Relaxed structures from a DFT study of Ag on Zr's site in ZrO2 (P21/c)

They can include metastable forms and reference structures, such as a clean host or a free molecule. Learned potentials proposed many of the starting structures, and made any amorphous part.

A periodic cell (1 Ag, 96 O and 47 Zr atoms, charge -2, net moment 1 μB), relaxed in DD-r2SCAN (20.6% exact exchange):
144
Lattice="-4.2734 -10.3983 -5.2344 4.2734 -10.3983 5.2344 -11.1317 5.1992 5.2344" pbc="T T T"
Zr -3.369 -10.177 -3.718
O -4.935 -9.059 -2.739
O -4.461 -11.728 -2.497
O -4.461 -6.546 -2.511
O -2.638 -14.748 -1.792
O -7.746 -9.516 -1.806
O -2.635 -9.544 -1.792
O -2.634 -4.347 -1.787
Zr -6.029 -10.605 -1.516
Zr -6.031 -5.419 -1.53
Zr -3.806 -13.213 -1.088
Zr -8.952 -8.013 -1.101
Zr -3.804 -8.011 -1.091
O -2.066 -17.344 -0.826
O -2.068 -12.154 -0.837
O -7.206 -12.119 -0.81
O -12.342 -6.949 -0.828
O -7.217 -6.93 -0.815
O -2.07 -6.942 -0.81
O -0.225 -19.532 -0.12
O -5.378 -14.331 -0.105
O -0.251 -14.345 -0.12
O -10.521 -9.125 -0.112
O -5.361 -9.134 -0.129
O -0.24 -9.135 -0.11
O -5.359 -3.956 -0.112
O -10.515 -3.939 -0.114
O -0.247 -3.939 -0.09
O -4.892 -11.665 0.119
O -10.044 -6.459 0.11
O -4.889 -6.47 0.089
O -3.059 -13.871 0.815
O -8.205 -8.667 0.802
O -3.059 -8.66 0.837
O -8.195 -3.481 0.815
O -13.33 -3.446 0.827
O -3.055 -3.445 0.823
Zr -1.324 -17.985 1.086
Zr -6.478 -12.775 1.108
Zr -1.321 -12.798 1.089
Zr -11.603 -7.586 1.095
Zr -6.48 -7.57 1.091
Zr -1.333 -7.583 1.102
Zr -11.588 -2.37 1.09
Zr -6.474 -2.381 1.1
Zr -1.331 -2.378 1.102
Zr -4.243 -15.398 1.52
Zr 0.913 -15.375 1.52
Zr -9.36 -10.183 1.529
Zr -4.22 -10.203 1.542
Zr 0.914 -10.194 1.531
Zr -9.383 -4.985 1.524
Zr -4.248 -4.98 1.521
Zr 0.899 -4.981 1.525
Zr -4.239 0.219 1.529
O -2.497 -16.468 1.796
O -7.651 -11.265 1.807
O -2.471 -11.276 1.758
O -7.715 -6.099 1.81
O -2.507 -6.055 1.797
O -12.773 -6.046 1.789
O -7.639 -0.876 1.803
O -2.501 -0.857 1.809
O -5.862 -9.096 2.443
O -5.803 -14.263 2.507
O -0.669 -14.27 2.505
O -10.947 -9.062 2.501
O -0.669 -9.062 2.513
O -10.954 -3.861 2.506
O -5.808 -3.82 2.502
O -0.659 -3.846 2.511
O -5.79 1.329 2.523
O -5.42 -6.397 2.626
O -5.34 -16.939 2.732
O -5.332 -11.755 2.725
O -0.172 -11.756 2.726
O -10.466 -11.739 2.729
O -10.484 -6.541 2.731
O -0.186 -6.535 2.721
O -10.477 -1.347 2.731
O -5.315 -1.319 2.736
O -3.495 -14.761 3.432
O -8.64 -9.54 3.439
O 1.643 -9.533 3.438
O -8.642 -4.329 3.433
O -3.494 -4.328 3.432
O -8.631 -14.728 3.453
O -3.497 -9.753 3.462
O -8.669 0.808 3.507
Zr -6.905 -15.809 3.706
Zr -12.033 -10.616 3.708
Zr -6.855 -10.562 3.748
Zr -1.753 -10.632 3.713
Ag -4.475 -7.944 3.726
Zr -12.034 -5.412 3.716
Zr -6.905 -5.42 3.73
Zr -1.756 -5.41 3.72
Zr -12.022 -0.21 3.716
Zr -6.913 -0.208 3.71
Zr -9.782 -13.202 4.14
Zr -4.659 -13.217 4.137
Zr 0.476 -13.215 4.146
Zr -9.8 -8.016 4.144
Zr -9.804 -2.812 4.138
Zr -4.668 -2.801 4.131
Zr -9.806 2.38 4.143
Zr 0.455 -8.008 4.151
O -2.885 -12.22 4.393
O -8.064 -12.114 4.431
O 2.202 -12.133 4.426
O -8.107 -6.932 4.413
O -2.819 -6.939 4.428
O -8.073 -1.747 4.419
O -1.09 -9.153 5.134
O -6.243 -3.872 5.101
O -6.4 -9.23 5.243
O -10.89 -11.654 5.345
O -5.717 -11.691 5.34
O -10.904 -6.456 5.344
O -0.57 -6.453 5.349
O -10.894 -1.257 5.349
O -5.765 -1.238 5.345
O -0.612 -11.671 5.36
O -5.879 -6.338 5.392
O -10.896 3.942 5.354
O 1.227 -8.669 6.046
O -3.931 -3.447 6.048
O -9.097 -8.634 6.068
O -9.06 -3.459 6.055
O -9.073 1.762 6.078
O -3.92 -8.66 6.245
Zr -7.276 -7.601 6.292
Zr -2.266 -7.606 6.323
Zr -7.325 -2.384 6.321
Zr -5.106 -10.141 6.733
Zr -5.114 -4.982 6.739
O -8.503 -11.257 7.045
O -8.509 -6.066 7.048
O -3.365 -6.017 7.029
O -8.5 -0.85 7.026
O -6.669 -3.858 7.732
O -6.675 -9.046 7.794
O -6.181 -6.536 7.981
Zr -7.758 -5.419 8.934

A periodic cell (1 Ag, 96 O and 47 Zr atoms, charge -3), relaxed in DD-r2SCAN (20.6% exact exchange):
144
Lattice="-4.2734 -10.3983 -5.2344 4.2734 -10.3983 5.2344 -11.1317 5.1992 5.2344" pbc="T T T"
Zr -3.369 -10.179 -3.722
O -4.93 -9.057 -2.752
O -4.458 -11.719 -2.495
O -4.452 -6.546 -2.52
O -2.641 -14.755 -1.785
O -2.633 -9.55 -1.798
O -7.742 -9.514 -1.809
O -2.641 -4.349 -1.778
Zr -6.026 -10.604 -1.514
Zr -6.028 -5.428 -1.524
Zr -3.808 -13.207 -1.086
Zr -8.953 -8.018 -1.101
Zr -3.8 -8.01 -1.103
O -2.06 -12.164 -0.852
O -2.049 -17.359 -0.837
O -7.21 -12.116 -0.81
O -12.346 -6.957 -0.837
O -7.222 -6.932 -0.813
O -2.059 -6.95 -0.821
O -5.354 -9.12 -0.161
O -0.219 -19.534 -0.124
O -5.378 -14.327 -0.1
O -0.252 -14.35 -0.121
O -10.539 -9.124 -0.116
O -0.242 -9.138 -0.109
O -5.367 -3.964 -0.105
O -10.521 -3.94 -0.115
O -0.254 -3.942 -0.084
O -4.898 -11.659 0.119
O -10.054 -6.459 0.104
O -4.877 -6.478 0.064
O -3.055 -13.866 0.816
O -8.226 -8.675 0.792
O -3.058 -8.649 0.822
O -8.197 -3.487 0.821
O -13.333 -3.438 0.831
O -3.066 -3.435 0.828
Zr -1.323 -17.987 1.081
Zr -6.475 -12.775 1.108
Zr -1.318 -12.794 1.092
Zr -11.606 -7.588 1.093
Zr -6.468 -7.595 1.099
Zr -1.34 -7.578 1.106
Zr -11.589 -2.365 1.084
Zr -6.473 -2.382 1.1
Zr -1.342 -2.381 1.106
Zr -4.231 -15.395 1.522
Zr 0.907 -15.376 1.525
Zr -9.364 -10.187 1.528
Zr 0.9 -10.193 1.539
Zr -9.385 -4.992 1.524
Zr -4.259 -5.008 1.528
Zr 0.895 -4.98 1.526
Zr -4.243 0.217 1.527
Zr -4.23 -10.168 1.565
O -2.461 -11.274 1.731
O -2.479 -16.464 1.8
O -7.694 -11.312 1.818
O -7.759 -6.137 1.817
O -12.767 -6.036 1.777
O -2.487 -6.033 1.777
O -7.644 -0.876 1.804
O -2.5 -0.856 1.81
O -5.954 -9.19 2.343
O -5.806 -14.273 2.509
O -0.671 -14.269 2.511
O -10.953 -9.064 2.499
O -0.67 -9.055 2.513
O -10.955 -3.86 2.508
O -5.817 -3.815 2.506
O -0.643 -3.826 2.509
O -5.784 1.321 2.528
O -5.449 -6.392 2.561
O -5.347 -16.944 2.727
O -5.339 -11.776 2.724
O -0.172 -11.754 2.725
O -10.476 -11.743 2.727
O -10.493 -6.546 2.731
O -0.175 -6.531 2.717
O -10.48 -1.348 2.73
O -5.317 -1.32 2.736
O -3.494 -14.768 3.442
O -3.504 -9.762 3.424
O -8.651 -9.546 3.441
O 1.64 -9.532 3.44
O -8.643 -4.339 3.434
O -3.503 -4.337 3.433
O -8.636 -14.727 3.459
O -8.699 0.769 3.55
Zr -6.906 -15.811 3.701
Zr -12.037 -10.617 3.706
Zr -6.847 -10.552 3.726
Zr -1.794 -10.614 3.694
Zr -12.036 -5.413 3.715
Zr -6.9 -5.437 3.705
Zr -1.752 -5.414 3.726
Zr -12.028 -0.209 3.723
Zr -6.917 -0.208 3.712
Zr -9.78 -13.193 4.141
Zr -4.663 -13.222 4.138
Zr -9.804 -8.018 4.142
Ag -4.673 -7.936 4.081
Zr -9.806 -2.82 4.139
Zr -4.67 -2.807 4.127
Zr -9.81 2.377 4.147
Zr 0.463 -13.21 4.155
Zr 0.447 -8.001 4.158
O -2.889 -12.229 4.393
O -8.062 -12.115 4.432
O 2.198 -12.135 4.424
O -8.109 -6.946 4.417
O -8.071 -1.764 4.41
O -2.699 -6.922 4.453
O -1.088 -9.153 5.142
O -6.245 -3.867 5.096
O -10.885 -11.654 5.343
O -5.709 -11.694 5.34
O -6.448 -9.259 5.282
O -10.903 -6.455 5.342
O -10.891 -1.259 5.348
O -5.773 -1.235 5.341
O -0.618 -11.675 5.365
O -0.469 -6.444 5.371
O -5.923 -6.309 5.422
O -10.902 3.939 5.358
O 1.238 -8.678 6.045
O -3.931 -3.454 6.041
O -9.116 -8.622 6.082
O -9.066 -3.459 6.058
O -9.083 1.777 6.091
Zr -7.301 -7.598 6.312
Zr -2.261 -7.591 6.313
Zr -7.329 -2.388 6.315
O -3.93 -8.647 6.358
Zr -5.118 -4.969 6.745
Zr -5.119 -10.155 6.756
O -8.502 -11.249 7.044
O -3.37 -6.005 7.027
O -8.498 -0.842 7.013
O -8.521 -6.064 7.055
O -6.674 -3.856 7.732
O -6.685 -9.043 7.811
O -6.192 -6.535 7.993
Zr -7.764 -5.417 8.939

The perfect supercell (96 O and 48 Zr atoms), relaxed in r2SCAN:
144
Lattice="-4.2817 -10.4501 -5.2588 4.2817 -10.4501 5.2588 -11.1779 5.2251 5.2588" pbc="T T T"
Zr -3.381 -10.23 -3.732
O -4.958 -9.105 -2.745
O -4.478 -11.794 -2.513
O -4.478 -6.569 -2.513
O -2.632 -14.802 -1.812
O -7.785 -9.577 -1.812
O -2.632 -9.577 -1.812
O -2.632 -4.352 -1.812
Zr -6.054 -10.67 -1.526
Zr -6.054 -5.445 -1.526
Zr -3.817 -13.283 -1.102
Zr -8.97 -8.058 -1.102
Zr -3.817 -8.058 -1.102
O -2.086 -17.415 -0.817
O -7.24 -12.19 -0.817
O -2.086 -12.19 -0.817
O -12.393 -6.965 -0.817
O -7.24 -6.965 -0.817
O -2.086 -6.965 -0.817
O -0.241 -19.632 -0.116
O -5.394 -14.407 -0.116
O -0.241 -14.407 -0.116
O -10.547 -9.182 -0.116
O -5.394 -9.182 -0.116
O -0.241 -9.182 -0.116
O -10.547 -3.957 -0.116
O -5.394 -3.957 -0.116
O -0.241 -3.957 -0.116
O -4.913 -11.718 0.117
O -10.067 -6.493 0.117
O -4.913 -6.493 0.117
O -3.067 -13.935 0.818
O -8.221 -8.71 0.818
O -3.067 -8.71 0.818
O -13.374 -3.485 0.818
O -8.221 -3.485 0.818
O -3.067 -3.485 0.818
Zr -1.337 -18.067 1.104
Zr -6.49 -12.842 1.104
Zr -1.337 -12.842 1.104
Zr -11.643 -7.617 1.104
Zr -6.49 -7.617 1.104
Zr -1.337 -7.617 1.104
Zr -11.643 -2.392 1.104
Zr -6.49 -2.392 1.104
Zr -1.337 -2.392 1.104
Zr -4.253 -15.455 1.527
Zr 0.9 -15.455 1.527
Zr -9.406 -10.23 1.527
Zr -4.253 -10.23 1.527
Zr 0.9 -10.23 1.527
Zr -9.406 -5.005 1.527
Zr -4.253 -5.005 1.527
Zr 0.9 -5.005 1.527
Zr -4.253 0.22 1.527
O -2.522 -16.548 1.813
O -7.675 -11.323 1.813
O -2.522 -11.323 1.813
O -12.829 -6.097 1.813
O -7.675 -6.097 1.813
O -2.522 -6.097 1.813
O -7.675 -0.872 1.813
O -2.522 -0.872 1.813
O -5.829 -14.33 2.514
O -0.676 -14.33 2.514
O -10.983 -9.105 2.514
O -5.829 -9.105 2.514
O -0.676 -9.105 2.514
O -10.983 -3.88 2.514
O -5.829 -3.88 2.514
O -0.676 -3.88 2.514
O -5.829 1.345 2.514
O -5.349 -17.02 2.746
O -10.503 -11.794 2.746
O -5.349 -11.794 2.746
O -0.196 -11.794 2.746
O -10.503 -6.569 2.746
O -5.349 -6.569 2.746
O -0.196 -6.569 2.746
O -10.503 -1.344 2.746
O -5.349 -1.344 2.746
O -8.656 -14.802 3.447
O -3.503 -14.802 3.447
O -8.656 -9.577 3.447
O -3.503 -9.577 3.447
O 1.65 -9.577 3.447
O -8.656 -4.352 3.447
O -3.503 -4.352 3.447
O -8.656 0.873 3.447
Zr -6.926 -15.895 3.733
Zr -12.079 -10.67 3.733
Zr -6.926 -10.67 3.733
Zr -1.772 -10.67 3.733
Zr -12.079 -5.445 3.733
Zr -6.926 -5.445 3.733
Zr -1.773 -5.445 3.733
Zr -12.079 -0.22 3.733
Zr -6.926 -0.22 3.733
Zr -9.842 -13.283 4.156
Zr -4.689 -13.283 4.156
Zr 0.465 -13.283 4.156
Zr -9.842 -8.058 4.156
Zr -4.689 -8.058 4.156
Zr 0.465 -8.058 4.156
Zr -9.842 -2.832 4.156
Zr -4.689 -2.832 4.156
Zr -9.842 2.393 4.156
O -8.111 -12.19 4.442
O -2.958 -12.19 4.442
O 2.195 -12.19 4.442
O -8.111 -6.965 4.442
O -2.958 -6.965 4.442
O -8.111 -1.74 4.442
O -6.265 -9.182 5.143
O -1.112 -9.182 5.143
O -6.265 -3.957 5.143
O -10.938 -11.718 5.376
O -5.785 -11.718 5.376
O -0.632 -11.718 5.376
O -10.938 -6.493 5.376
O -5.785 -6.493 5.376
O -0.632 -6.493 5.376
O -10.938 -1.268 5.376
O -5.785 -1.268 5.376
O -10.938 3.957 5.376
O -9.092 -8.71 6.077
O -3.939 -8.71 6.077
O 1.214 -8.71 6.077
O -9.092 -3.485 6.077
O -3.939 -3.485 6.077
O -9.092 1.74 6.077
Zr -7.361 -7.617 6.362
Zr -2.208 -7.617 6.362
Zr -7.361 -2.392 6.362
Zr -5.124 -10.23 6.786
Zr -5.124 -5.005 6.786
O -8.547 -11.323 7.072
O -8.547 -6.097 7.072
O -3.394 -6.097 7.072
O -8.547 -0.872 7.072
O -6.701 -9.105 7.773
O -6.701 -3.88 7.773
O -6.221 -6.569 8.005
Zr -7.797 -5.445 8.992

A periodic cell (1 Ag, 96 O and 47 Zr atoms, charge -1), relaxed in r2SCAN:
144
Lattice="-4.2817 -10.4501 -5.2588 4.2817 -10.4501 5.2588 -11.1779 5.2251 5.2588" pbc="T T T"
Zr -3.353 -10.195 -3.699
O -4.958 -9.105 -2.735
O -4.485 -11.805 -2.508
O -4.49 -6.578 -2.511
O -2.644 -14.799 -1.804
O -7.79 -9.593 -1.808
O -2.629 -9.577 -1.797
O -2.681 -4.417 -1.784
Zr -6.052 -10.675 -1.53
Zr -6.064 -5.448 -1.527
Zr -3.822 -13.277 -1.096
Zr -8.977 -8.059 -1.101
Zr -3.817 -8.051 -1.087
O -2.085 -17.42 -0.826
O -7.233 -12.203 -0.841
O -2.093 -12.182 -0.818
O -12.384 -6.971 -0.826
O -7.23 -6.986 -0.834
O -2.076 -6.991 -0.815
O -0.204 -19.52 -0.084
O -5.395 -14.413 -0.117
O -0.253 -14.398 -0.116
O -10.557 -9.182 -0.111
O -5.394 -9.189 -0.111
O -0.231 -9.187 -0.111
O -10.537 -3.958 -0.112
O -5.414 -3.97 -0.113
O -0.248 -3.956 -0.107
O -4.92 -11.719 0.119
O -10.061 -6.494 0.117
O -4.912 -6.5 0.11
O -3.077 -13.92 0.828
O -8.228 -8.696 0.824
O -3.067 -8.709 0.833
O -13.367 -3.477 0.816
O -8.229 -3.462 0.838
O -3.094 -3.486 0.828
Zr -1.336 -18.038 1.117
Zr -6.514 -12.852 1.097
Zr -1.333 -12.838 1.095
Zr -11.656 -7.614 1.096
Zr -6.494 -7.621 1.102
Zr -1.314 -7.635 1.111
Zr -11.637 -2.391 1.103
Zr -6.492 -2.386 1.107
Zr -1.36 -2.45 1.121
Zr 0.91 -15.452 1.521
Zr -4.265 -15.445 1.529
Zr 0.996 -10.277 1.536
Zr -9.416 -10.227 1.53
Zr -4.254 -10.235 1.534
Zr -9.409 -5.005 1.527
Zr -4.261 -5.023 1.531
Zr 0.914 -4.995 1.52
Zr -4.261 0.222 1.53
O -2.526 -16.52 1.803
O -7.672 -11.311 1.798
O -2.516 -11.312 1.809
O -12.828 -6.082 1.816
O -7.66 -6.07 1.779
O -2.515 -6.102 1.803
O -7.671 -0.852 1.801
O -2.518 -0.871 1.775
O -5.822 -14.317 2.516
O -0.693 -14.339 2.509
O -10.986 -9.08 2.517
O -5.829 -9.103 2.514
O -0.647 -9.1 2.541
O -10.988 -3.879 2.515
O -5.828 -3.881 2.511
O -0.688 -3.89 2.517
O -5.833 1.352 2.524
O -5.329 -17.021 2.749
O -0.198 -11.818 2.731
O -10.5 -6.559 2.742
O -5.343 -6.576 2.724
O -0.192 -6.565 2.747
O -10.501 -1.351 2.749
O -5.353 -1.342 2.741
O -5.348 -11.789 2.751
O -10.496 -11.726 2.758
O -8.663 -9.595 3.448
O -3.506 -4.367 3.442
O -8.671 0.882 3.45
O -8.627 -14.803 3.461
O -3.513 -14.808 3.462
O 1.565 -9.677 3.535
O -3.501 -9.586 3.455
O -8.678 -4.378 3.472
Zr -6.924 -15.896 3.726
Zr -12.078 -10.653 3.738
Zr -6.924 -10.665 3.734
Zr -1.756 -10.659 3.725
Zr -6.927 -5.452 3.731
Zr -1.777 -5.454 3.731
Zr -12.058 -5.442 3.746
Zr -12.084 -0.219 3.738
Zr -6.938 -0.216 3.73
Zr -9.83 -13.279 4.104
Zr 0.422 -13.306 4.137
Zr -9.875 2.43 4.1
Zr -4.687 -13.272 4.161
Zr -9.825 -8.054 4.157
Zr -4.697 -8.055 4.158
Zr 0.454 -8.044 4.177
Zr -9.839 -2.829 4.167
Zr -4.696 -2.848 4.165
O 2.234 -12.384 4.349
O -8.093 -12.193 4.432
O -2.943 -12.196 4.435
Ag 3.093 -10.619 4.375
O -8.068 -7.029 4.366
O -2.947 -6.982 4.431
O -8.104 -1.748 4.416
O -6.252 -9.193 5.144
O -6.282 -3.957 5.126
O -1.117 -9.186 5.162
O -5.776 -6.48 5.319
O -10.94 -11.699 5.377
O -5.778 -11.719 5.381
O -0.618 -11.723 5.366
O -10.94 -6.498 5.362
O -0.628 -6.496 5.376
O -10.938 -1.261 5.376
O -5.778 -1.263 5.371
O -10.964 3.99 5.399
O -9.099 -8.715 6.082
O -3.946 -8.698 6.084
O 1.217 -8.697 6.097
O -3.938 -3.488 6.063
O -9.111 -3.424 6.118
O -9.125 1.788 6.089
Zr -7.347 -7.579 6.387
Zr -2.223 -7.606 6.371
Zr -7.345 -2.39 6.374
Zr -5.137 -10.221 6.79
Zr -5.186 -5.028 6.825
O -8.521 -6.078 6.878
O -8.547 -11.33 7.071
O -3.351 -6.06 7.052
O -8.528 -0.831 7.058
O -6.58 -3.754 7.721
O -6.741 -9.143 7.781
O -6.048 -6.671 7.886

A periodic cell (1 Ag, 96 O and 47 Zr atoms, charge -2, net moment 1 μB), relaxed in r2SCAN:
144
Lattice="-4.2817 -10.4501 -5.2588 4.2817 -10.4501 5.2588 -11.1779 5.2251 5.2588" pbc="T T T"
Zr -3.377 -10.223 -3.737
O -4.952 -9.103 -2.753
O -4.47 -11.787 -2.508
O -4.47 -6.579 -2.522
O -2.644 -14.823 -1.796
O -7.772 -9.567 -1.809
O -2.641 -9.593 -1.797
O -2.64 -4.37 -1.791
Zr -6.047 -10.663 -1.521
Zr -6.048 -5.451 -1.535
Zr -3.819 -13.282 -1.095
Zr -8.985 -8.058 -1.108
Zr -3.817 -8.055 -1.099
O -2.073 -17.433 -0.834
O -7.23 -12.183 -0.819
O -2.074 -12.216 -0.844
O -12.385 -6.985 -0.836
O -7.242 -6.968 -0.824
O -2.076 -6.979 -0.818
O -0.23 -19.63 -0.122
O -5.4 -14.402 -0.107
O -0.256 -14.416 -0.121
O -10.562 -9.172 -0.114
O -5.383 -9.18 -0.13
O -0.244 -9.181 -0.111
O -10.556 -3.959 -0.116
O -5.381 -3.977 -0.113
O -0.251 -3.959 -0.092
O -4.905 -11.721 0.121
O -10.076 -6.491 0.111
O -4.903 -6.502 0.09
O -3.07 -13.937 0.824
O -8.237 -8.706 0.811
O -3.069 -8.702 0.845
O -13.378 -3.461 0.835
O -8.226 -3.494 0.824
O -3.067 -3.459 0.831
Zr -1.329 -18.07 1.094
Zr -1.324 -12.857 1.097
Zr -6.501 -12.834 1.115
Zr -11.644 -7.619 1.103
Zr -6.503 -7.604 1.096
Zr -1.337 -7.616 1.11
Zr -11.629 -2.377 1.096
Zr -6.497 -2.388 1.107
Zr -1.336 -2.384 1.109
Zr -4.261 -15.469 1.525
Zr 0.912 -15.447 1.525
Zr -9.397 -10.229 1.535
Zr -4.238 -10.249 1.547
Zr 0.913 -10.24 1.537
Zr -9.42 -5.005 1.528
Zr -4.266 -5 1.525
Zr 0.899 -5.001 1.53
Zr -4.257 0.224 1.534
O -2.508 -16.547 1.8
O -7.681 -11.318 1.811
O -2.482 -11.328 1.762
O -12.821 -6.074 1.793
O -7.744 -6.125 1.813
O -2.517 -6.082 1.801
O -7.668 -0.877 1.806
O -2.512 -0.858 1.813
O -5.831 -14.335 2.517
O -0.678 -14.341 2.516
O -10.993 -9.106 2.512
O -5.898 -9.145 2.45
O -0.679 -9.106 2.524
O -11 -3.879 2.516
O -0.667 -3.864 2.521
O -5.835 -3.839 2.513
O -5.817 1.335 2.533
O -5.443 -6.427 2.638
O -5.36 -17.025 2.745
O -10.504 -11.798 2.742
O -5.352 -11.816 2.738
O -0.172 -11.815 2.74
O -10.521 -6.574 2.745
O -0.186 -6.568 2.734
O -10.513 -1.353 2.744
O -5.334 -1.327 2.75
O -8.666 -14.804 3.473
O -3.512 -14.839 3.453
O -3.521 -9.815 3.486
O -8.677 -9.592 3.461
O 1.644 -9.583 3.459
O -8.678 -4.353 3.453
O -3.511 -4.354 3.453
O -8.702 0.812 3.525
Zr -6.932 -15.892 3.726
Zr -12.079 -10.673 3.728
Zr -1.762 -10.689 3.733
Ag -4.495 -7.985 3.738
Zr -12.08 -5.443 3.735
Zr -1.762 -5.438 3.737
Zr -12.067 -0.215 3.736
Zr -6.941 -0.214 3.73
Zr -6.882 -10.619 3.768
Zr -6.935 -5.45 3.751
Zr -4.691 -2.82 4.148
Zr -9.824 -13.272 4.158
Zr -4.682 -13.287 4.154
Zr 0.47 -13.286 4.164
Zr -9.843 -8.061 4.161
Zr 0.448 -8.052 4.169
Zr -9.847 -2.831 4.155
Zr -9.847 2.388 4.16
O -2.899 -12.286 4.409
O -8.099 -12.177 4.447
O 2.204 -12.196 4.442
O -8.141 -6.97 4.43
O -2.825 -6.977 4.446
O -8.108 -1.758 4.435
O -6.276 -3.893 5.124
O -1.105 -9.2 5.158
O -6.435 -9.276 5.267
O -10.933 -11.711 5.371
O -5.74 -11.747 5.365
O -0.618 -11.728 5.387
O -10.946 -6.487 5.37
O -0.574 -6.483 5.375
O -5.901 -6.371 5.418
O -10.936 -1.263 5.375
O -5.789 -1.244 5.371
O -10.938 3.962 5.38
O -9.137 -8.674 6.101
O 1.223 -8.709 6.079
O -9.1 -3.473 6.088
O -3.953 -3.462 6.08
O -9.112 1.772 6.11
O -3.943 -8.699 6.274
Zr -7.308 -7.635 6.324
Zr -2.28 -7.639 6.357
Zr -7.357 -2.392 6.353
Zr -5.134 -10.187 6.763
Zr -5.143 -5.001 6.769
O -8.542 -11.31 7.073
O -8.548 -6.093 7.076
O -3.387 -6.046 7.059
O -8.539 -0.852 7.054
O -6.712 -9.091 7.83
O -6.706 -3.876 7.767
O -6.211 -6.569 8.019
Zr -7.796 -5.45 8.977

A periodic cell (1 Ag, 96 O and 47 Zr atoms, charge -3), relaxed in r2SCAN:
144
Lattice="-4.2817 -10.4501 -5.2588 4.2817 -10.4501 5.2588 -11.1779 5.2251 5.2588" pbc="T T T"
Zr -3.378 -10.225 -3.741
O -4.947 -9.101 -2.765
O -4.467 -11.777 -2.505
O -4.461 -6.579 -2.53
O -2.647 -14.831 -1.789
O -7.768 -9.565 -1.811
O -2.639 -9.6 -1.803
O -2.647 -4.373 -1.782
Zr -6.044 -10.662 -1.519
Zr -6.046 -5.46 -1.529
Zr -3.822 -13.276 -1.093
Zr -8.986 -8.063 -1.108
Zr -3.814 -8.055 -1.111
O -2.067 -12.226 -0.859
O -2.056 -17.447 -0.844
O -7.234 -12.18 -0.819
O -12.389 -6.993 -0.844
O -7.246 -6.971 -0.821
O -2.066 -6.986 -0.829
O -5.376 -9.166 -0.161
O -0.223 -19.632 -0.125
O -5.4 -14.399 -0.102
O -0.256 -14.422 -0.122
O -10.579 -9.171 -0.118
O -0.246 -9.185 -0.111
O -10.562 -3.96 -0.116
O -5.389 -3.985 -0.107
O -0.258 -3.962 -0.086
O -4.913 -11.716 0.121
O -10.086 -6.491 0.105
O -4.892 -6.51 0.066
O -3.067 -13.932 0.824
O -8.257 -8.714 0.801
O -3.069 -8.69 0.83
O -13.381 -3.453 0.839
O -8.227 -3.501 0.829
O -3.079 -3.45 0.837
Zr -1.328 -18.072 1.089
Zr -1.322 -12.853 1.1
Zr -6.498 -12.834 1.115
Zr -11.646 -7.622 1.1
Zr -6.49 -7.63 1.105
Zr -1.344 -7.611 1.113
Zr -11.63 -2.373 1.09
Zr -6.496 -2.389 1.107
Zr -1.347 -2.389 1.113
Zr -4.25 -15.467 1.526
Zr 0.906 -15.448 1.531
Zr -9.401 -10.234 1.533
Zr 0.899 -10.24 1.544
Zr -9.421 -5.012 1.529
Zr -4.278 -5.03 1.533
Zr 0.894 -5 1.532
Zr -4.262 0.222 1.532
Zr -4.248 -10.214 1.57
O -2.473 -11.327 1.736
O -2.49 -16.543 1.805
O -7.722 -11.364 1.821
O -7.785 -6.163 1.821
O -12.815 -6.065 1.781
O -2.499 -6.061 1.782
O -7.674 -0.877 1.809
O -2.511 -0.857 1.814
O -5.982 -9.233 2.356
O -5.834 -14.344 2.519
O -0.681 -14.339 2.522
O -10.999 -9.108 2.51
O -0.679 -9.099 2.524
O -11 -3.878 2.518
O -5.845 -3.834 2.516
O -0.651 -3.844 2.52
O -5.812 1.328 2.538
O -5.464 -6.427 2.579
O -5.367 -17.029 2.74
O -10.513 -11.802 2.741
O -5.358 -11.835 2.738
O -0.173 -11.813 2.739
O -10.529 -6.579 2.745
O -0.176 -6.564 2.73
O -10.516 -1.355 2.744
O -5.336 -1.328 2.75
O -3.524 -9.809 3.444
O -8.671 -14.804 3.479
O -3.512 -14.845 3.462
O -8.686 -9.596 3.462
O 1.642 -9.581 3.461
O -8.677 -4.364 3.454
O -3.52 -4.362 3.453
O -8.732 0.774 3.567
Zr -6.933 -15.894 3.721
Zr -12.083 -10.674 3.726
Zr -1.804 -10.67 3.713
Zr -6.872 -10.608 3.746
Zr -6.927 -5.469 3.724
Zr -12.081 -5.445 3.734
Zr -1.761 -5.446 3.746
Zr -12.073 -0.214 3.742
Zr -6.944 -0.214 3.732
Ag -4.694 -7.981 4.098
Zr -4.694 -2.827 4.143
Zr -9.822 -13.263 4.158
Zr -4.687 -13.292 4.155
Zr 0.457 -13.281 4.173
Zr -9.845 -8.062 4.159
Zr 0.441 -8.045 4.175
Zr -9.848 -2.839 4.156
Zr -9.852 2.385 4.166
O -2.906 -12.292 4.41
O -8.097 -12.178 4.448
O 2.2 -12.198 4.439
O -8.142 -6.982 4.435
O -8.106 -1.775 4.427
O -2.72 -6.961 4.469
O -6.278 -3.89 5.119
O -1.102 -9.198 5.165
O -6.482 -9.302 5.304
O -10.928 -11.711 5.37
O -5.733 -11.75 5.365
O -0.625 -11.732 5.391
O -10.945 -6.486 5.368
O -0.477 -6.475 5.396
O -5.94 -6.347 5.446
O -10.934 -1.265 5.373
O -5.798 -1.242 5.367
O -10.944 3.96 5.383
O -9.155 -8.663 6.114
O 1.234 -8.718 6.078
O -9.106 -3.474 6.09
O -3.953 -3.468 6.073
O -9.122 1.786 6.122
Zr -7.333 -7.632 6.345
Zr -2.275 -7.625 6.345
Zr -7.361 -2.396 6.347
O -3.953 -8.688 6.384
Zr -5.148 -10.202 6.786
Zr -5.146 -4.989 6.775
O -8.537 -0.844 7.043
O -8.541 -11.302 7.072
O -8.56 -6.091 7.083
O -3.392 -6.034 7.056
O -6.722 -9.088 7.846
O -6.711 -3.875 7.767
O -6.222 -6.57 8.03
Zr -7.802 -5.448 8.983
